Relaxed structures from a DFT study of the reaction Hf-O + H2O → Hf-OH + H-O of one molecule with one Hf-O bond in amorphous HfO2

They can include metastable forms, forms that only their symmetry keeps from distorting, and reference structures, such as a clean host or a free molecule. Many lattices were held, and may come from another functional. Learned potentials proposed many of the starting structures, and made any amorphous part.

A cell of the film with the gas or its products, at a minimum along the reaction's path (2 H, 36 Hf and 73 O atoms), relaxed in r2SCAN+rVV10:
111
Lattice="10.7145 0.1973 -0.1359 0.1943 10.854 0.1814 -0.1322 0.1813 10.7208" pbc="T T T"
Hf 9.985 4.086 0.057
Hf 9.448 10.783 0.143
O 6.196 1.947 0.158
H 1.576 10.654 0.17
O 3.928 3.598 0.352
O 8.07 3.996 0.403
O 2.38 8.26 0.373
Hf 6.514 9.399 0.391
Hf 2.169 2.327 0.513
O 5.621 5.871 0.662
O 2.691 0.343 0.83
O 0.08 2.105 0.861
O 8.433 9.242 1.067
O 0.146 7.643 1.195
O 8.43 1.107 1.319
O 10.688 5.377 1.347
Hf 4.123 7.228 1.253
O 2.58 5.913 1.558
O 8.383 6.6 1.623
O 10.751 10.572 1.83
O 6.155 7.995 1.935
O 6.111 10.62 2.035
Hf 6.741 1.897 2.169
O 6.022 3.888 2.203
Hf 3.723 4.269 2.236
O 2.127 3.148 2.306
Hf 1.495 9.011 2.269
O 3.578 8.808 2.43
Hf 6.68 5.919 2.529
Hf 10.096 1.481 2.621
Hf 4.066 10.825 2.709
O 4.465 1.896 2.841
Hf 10.092 6.552 2.861
O 4.559 6.039 3.036
O 8.556 2.71 3.135
Hf 6.796 9.053 3.628
O 2.237 10.601 3.569
O 0.615 7.969 3.721
O 8.213 5.399 3.868
O 8.286 10.345 3.98
O 8.755 7.842 4.09
O 0.094 4.939 4.189
O 6.445 1.614 4.305
O 0.329 2.367 4.277
O 3.552 4.146 4.332
O 6.257 7.068 4.251
O 5.168 10.017 4.358
O 10.537 10.997 4.385
Hf 9.274 3.882 4.68
Hf 4.736 2.538 4.892
Hf 10.068 9.123 4.981
Hf 1.405 0.423 5.191
Hf 4.386 5.961 5.191
O 2.73 1.984 5.271
Hf 1.64 3.859 5.26
O 5.77 4.261 5.358
Hf 7.673 0.547 5.457
O 3.674 7.85 5.455
O 2.316 5.804 5.599
Hf 7.718 6.784 5.66
O 8.706 2.197 5.782
O 7.021 8.963 5.802
O 10.599 7.291 6.151
Hf 4.807 9.257 6.278
O 1.118 9.373 6.27
O 10.614 4.092 6.376
O 3.443 10.674 6.42
O 8.304 4.962 6.468
O 5.997 6.516 6.669
O 9.295 10.082 6.719
Hf 1.897 7.408 6.794
O 0.46 1.162 6.887
O 4.942 2.101 6.853
O 2.466 3.517 7.111
O 6.893 11.077 7.331
Hf 6.212 4.344 7.37
Hf 3.001 1.51 7.54
O 8.49 7.378 7.498
Hf 9.564 2.565 7.569
O 4.229 5.443 7.563
Hf 10.032 5.865 7.618
O 3.579 8.201 7.856
O 7.449 2.794 8.048
O 5.815 8.804 8.007
Hf 7.759 9.237 8.03
O 1.373 5.874 8.195
Hf 0.244 10.138 8.204
O 2.08 10.876 8.621
O 1.243 8.395 8.735
Hf 5.971 1.468 8.756
O 9.782 4.108 8.772
Hf 5.217 6.998 8.793
O 4.327 0.281 8.866
O 9.624 1.052 8.87
O 5.034 3.429 8.892
Hf 2.937 4.427 8.863
O 6.547 5.462 9.038
O 2.501 2.407 9.276
O 9.446 9.326 9.351
Hf 3.098 9.39 9.376
O 10.008 6.395 9.659
O 7.14 8.032 9.845
O 7.347 10.822 9.818
O 3.393 6.39 9.868
O 1.344 4.422 10.334
O 4.72 8.629 10.402
O 0.699 10.274 10.47
Hf 5.97 4.185 10.62
Hf 1.296 6.484 10.581
H 0.947 9.318 10.62
Hf 8.921 7.735 10.717

A cell of the film with the gas or its products, at a minimum along the reaction's path (2 H, 36 Hf and 73 O atoms), relaxed in r2SCAN+rVV10:
111
Lattice="10.7145 0.1973 -0.1359 0.1943 10.854 0.1814 -0.1322 0.1813 10.7208" pbc="T T T"
Hf 9.939 4.104 0.056
Hf 9.493 10.765 0.129
O 6.191 1.947 0.151
O 3.919 3.607 0.356
O 8.036 4.009 0.422
O 2.399 8.177 0.411
Hf 6.5 9.41 0.38
Hf 2.126 2.442 0.498
H 2.188 10.814 0.521
O 5.613 5.865 0.673
O 2.768 0.394 0.789
O 0.068 2.148 0.88
O 8.425 9.239 1.056
O 0.125 7.644 1.165
O 8.441 1.106 1.295
O 10.692 5.38 1.341
Hf 4.124 7.224 1.263
O 2.592 5.883 1.556
O 8.376 6.595 1.622
O 10.75 10.582 1.825
O 6.149 7.997 1.934
O 6.114 10.619 2.038
Hf 6.751 1.884 2.153
O 6.009 3.878 2.216
Hf 1.464 8.998 2.218
O 2.133 3.164 2.324
Hf 3.745 4.269 2.255
O 3.559 8.832 2.42
Hf 6.678 5.908 2.532
Hf 10.088 1.48 2.62
O 4.45 1.884 2.843
Hf 4.104 10.79 2.82
Hf 10.082 6.545 2.859
O 4.559 6.046 3.048
O 8.547 2.706 3.133
O 2.214 10.64 3.528
Hf 6.837 9.032 3.617
O 0.607 7.968 3.691
O 8.226 5.403 3.862
O 8.293 10.354 3.964
O 8.755 7.849 4.087
O 0.094 4.94 4.184
O 6.439 1.6 4.293
O 0.319 2.371 4.275
O 3.561 4.151 4.344
O 6.27 7.062 4.25
O 5.189 9.992 4.365
O 10.537 10.995 4.387
Hf 9.275 3.879 4.677
Hf 4.746 2.544 4.892
Hf 10.083 9.121 4.987
Hf 1.403 0.424 5.191
Hf 1.641 3.859 5.247
Hf 4.39 5.963 5.208
O 2.73 1.986 5.256
Hf 7.678 0.544 5.448
O 5.785 4.266 5.353
O 3.682 7.852 5.473
O 2.312 5.809 5.592
Hf 7.725 6.785 5.666
O 8.689 2.204 5.779
O 7.032 8.96 5.799
O 10.596 7.287 6.142
Hf 4.809 9.258 6.302
O 1.131 9.364 6.26
O 10.616 4.09 6.373
O 3.463 10.691 6.377
O 8.309 4.962 6.468
O 6.005 6.518 6.673
O 9.297 10.077 6.718
O 4.958 2.113 6.844
Hf 1.9 7.408 6.798
O 0.431 1.154 6.874
O 2.473 3.51 7.094
O 6.888 11.076 7.315
Hf 6.212 4.345 7.369
Hf 3.026 1.503 7.543
O 4.22 5.452 7.535
O 8.49 7.372 7.508
Hf 9.562 2.565 7.561
Hf 10.032 5.86 7.617
O 3.561 8.231 7.878
O 5.816 8.802 8.009
Hf 7.755 9.24 8.021
O 7.448 2.804 8.051
O 1.368 5.855 8.188
Hf 0.237 10.147 8.231
O 2.093 10.855 8.556
O 1.218 8.351 8.729
Hf 5.977 1.465 8.752
O 9.778 4.103 8.774
Hf 2.935 4.432 8.831
Hf 5.202 7.012 8.803
O 4.326 0.306 8.857
O 9.614 1.054 8.865
O 5.017 3.432 8.883
O 6.523 5.463 9.043
O 2.489 2.407 9.269
O 9.416 9.307 9.342
Hf 2.994 9.364 9.428
O 9.995 6.38 9.665
O 7.343 10.811 9.801
O 3.395 6.369 9.853
O 7.104 8.019 9.85
O 1.333 4.419 10.327
O 4.69 8.647 10.4
O 0.727 10.209 10.443
Hf 5.94 4.183 10.615
Hf 1.29 6.48 10.591
H 0.638 9.247 10.578
Hf 8.886 7.726 10.702

A cell of the film after the reaction (2 H, 36 Hf and 73 O atoms), relaxed in r2SCAN+rVV10:
111
Lattice="10.7145 0.1973 -0.1359 0.1943 10.854 0.1814 -0.1322 0.1813 10.7208" pbc="T T T"
O 6.046 1.985 0.087
Hf 9.836 4.092 0.093
Hf 8.968 7.608 0.072
Hf 6.24 9.516 0.169
H 3.772 0.577 0.269
O 3.874 3.61 0.41
O 7.944 4.546 0.531
O 2.421 8.117 0.495
Hf 2.065 2.498 0.725
O 8.311 1.454 0.949
O 5.407 5.734 0.881
O 3.064 0.602 0.958
O 0.031 2.213 1.026
O 10.823 7.902 0.976
O 8.16 9.379 1.039
O 10.675 5.456 1.187
Hf 4.07 7.233 1.411
O 10.418 10.557 1.632
O 6.065 8.022 1.713
O 2.582 5.882 1.755
Hf 1.373 9.221 1.947
O 5.887 10.63 1.904
O 8.553 6.919 1.99
O 6.004 3.77 2.198
Hf 6.613 1.763 2.286
Hf 3.873 4.292 2.356
O 2.161 3.267 2.496
Hf 6.777 5.896 2.483
O 3.435 8.866 2.539
Hf 9.809 1.329 2.606
Hf 10.47 6.642 2.8
O 4.449 1.817 3.026
O 7.875 0.204 3.104
O 8.426 2.733 3.084
Hf 7.136 9.157 3.079
Hf 4.044 10.698 3.12
O 1.858 10.888 3.195
O 4.733 6.003 3.295
O 0.654 8.213 3.594
O 0.037 4.711 3.948
O 6.695 7.36 3.952
O 7.723 5.088 4.091
O 0.156 2.181 4.213
O 5.624 9.776 4.282
O 3.607 3.994 4.41
O 6.373 1.601 4.532
O 9.501 7.014 4.519
O 10.205 10.841 4.5
Hf 9.19 3.804 4.626
Hf 1.216 0.41 4.972
O 8.185 9.087 4.96
Hf 4.55 2.209 5.114
Hf 1.565 3.914 5.086
Hf 7.864 0.373 5.189
Hf 10.25 8.807 5.214
O 3.554 10.742 5.189
O 2.414 2.029 5.394
Hf 4.307 5.741 5.361
O 2.23 5.837 5.486
Hf 7.738 6.762 5.505
O 3.897 7.787 5.574
O 8.677 2.145 5.786
O 5.362 3.787 5.996
Hf 4.851 9.441 6.151
O 10.657 4.041 6.319
O 1.25 9.449 6.286
O 6.07 6.075 6.373
O 8.4 4.888 6.556
O 0.24 7.168 6.634
O 6.753 10.622 6.824
O 0.456 1.166 6.922
O 9.4 10.109 6.911
Hf 2.216 7.335 7.042
O 4.436 1.369 7.124
O 2.499 3.744 7.123
O 8.594 7.413 7.306
Hf 6.558 4.348 7.436
O 6.106 8.32 7.37
Hf 2.46 1.754 7.526
Hf 9.559 2.538 7.531
Hf 10.068 5.889 7.635
O 3.865 5.971 7.561
O 3.725 8.641 7.918
Hf 7.828 9.231 7.995
O 7.403 2.563 8.094
Hf 0.341 10.081 8.275
O 2.308 10.758 8.338
O 1.348 5.813 8.384
Hf 5.142 7.128 8.741
Hf 5.718 1.517 8.837
O 4.993 3.515 8.778
O 9.694 4.074 8.81
O 1.357 8.334 8.832
O 9.802 1.075 8.906
Hf 2.912 4.484 8.958
O 6.359 5.545 9.07
O 2.41 2.386 9.381
O 9.471 9.319 9.449
O 7.3 10.831 9.535
O 9.876 6.479 9.623
Hf 2.997 9.449 9.636
O 7.091 8.132 9.725
O 4.691 10.853 9.836
O 3.32 6.318 9.956
H 1.011 0.455 10.316
O 4.645 8.381 10.34
O 1.295 4.394 10.399
O 1.117 10.344 10.495
Hf 1.248 6.497 10.589
Hf 5.854 4.199 10.675
Hf 9.123 11.074 10.73

A cell of the film after the gas was taken out (36 Hf and 72 O atoms), relaxed in r2SCAN+rVV10:
108
Lattice="10.7145 0.1973 -0.1359 0.1943 10.854 0.1814 -0.1322 0.1813 10.7208" pbc="T T T"
Hf 9.981 4.129 0.025
O 6.174 1.906 0.161
O 3.95 3.633 0.318
Hf 2.179 2.214 0.449
O 8.076 3.9 0.396
O 2.346 8.271 0.448
Hf 6.53 9.408 0.453
O 5.631 5.934 0.579
O 3.025 0.386 0.79
O 0.076 2.16 0.78
O 8.475 9.277 1.048
O 0.141 7.604 1.244
Hf 4.107 7.238 1.321
O 8.444 1.043 1.37
O 10.74 5.346 1.362
O 0.262 10.469 1.447
O 2.578 5.887 1.645
O 8.426 6.567 1.572
O 6.185 8.001 1.976
O 6.16 10.607 2.133
Hf 6.763 1.929 2.175
O 2.159 3.03 2.24
O 6.043 3.922 2.151
Hf 3.729 4.203 2.228
Hf 1.497 9.067 2.19
Hf 10.162 1.529 2.49
Hf 6.714 5.937 2.498
O 3.593 8.824 2.502
Hf 4.114 10.87 2.722
Hf 10.125 6.571 2.847
O 4.521 1.947 2.859
O 4.599 6.003 3.018
O 8.628 2.736 3.057
O 2.231 10.705 3.458
O 0.591 8.027 3.679
Hf 6.723 9.049 3.737
O 8.207 5.371 3.858
O 8.748 7.824 4.029
O 8.231 10.325 4.102
O 10.568 10.896 4.082
O 0.328 2.332 4.244
O 0.113 4.938 4.189
O 6.274 7.032 4.244
O 6.483 1.729 4.319
O 3.54 4.145 4.321
O 5.186 10.122 4.524
Hf 9.3 3.861 4.65
Hf 4.689 2.517 4.93
Hf 10.009 9.138 4.927
Hf 1.34 0.443 5.085
O 2.674 1.981 5.238
Hf 4.449 5.99 5.183
Hf 1.659 3.901 5.267
O 5.693 4.199 5.44
Hf 7.582 0.58 5.505
O 2.374 5.848 5.61
O 3.795 7.889 5.58
O 8.804 2.125 5.718
Hf 7.761 6.756 5.653
O 7.044 8.833 5.859
O 10.599 7.294 6.126
O 1.021 9.396 6.224
O 10.635 4.063 6.367
O 8.339 4.911 6.458
Hf 4.774 9.397 6.477
O 3.196 10.633 6.481
O 6.074 6.378 6.601
O 9.229 10.147 6.706
Hf 1.939 7.454 6.812
O 0.564 1.162 6.899
O 4.765 1.962 6.865
O 2.465 3.539 7.112
O 6.659 10.933 7.26
Hf 6.282 4.398 7.396
Hf 2.781 1.469 7.54
Hf 9.558 2.564 7.537
O 8.525 7.346 7.539
Hf 10.078 5.872 7.614
O 4.269 5.532 7.706
O 7.427 2.645 7.914
O 3.541 8.292 7.977
O 5.837 8.634 8.032
Hf 7.736 9.177 8.017
Hf 0.224 10.099 8.139
O 1.394 5.901 8.158
Hf 5.835 1.433 8.691
O 9.732 4.109 8.742
O 1.215 8.451 8.72
O 9.685 1.055 8.855
O 5.113 3.423 8.857
Hf 2.941 4.461 8.87
O 4.392 11.039 8.929
Hf 5.18 6.988 9.003
O 6.603 5.478 9.077
O 1.801 10.967 9.057
O 2.632 2.445 9.266
O 9.499 9.385 9.354
Hf 2.985 9.462 9.525
O 10.03 6.389 9.678
O 7.275 10.806 9.754
O 7.157 8.06 9.9
O 3.321 6.428 9.963
O 1.348 4.412 10.305
O 4.697 8.679 10.479
Hf 5.979 4.163 10.615
Hf 1.293 6.455 10.7
Hf 8.962 7.778 10.712
Hf 9.246 11.029 10.77
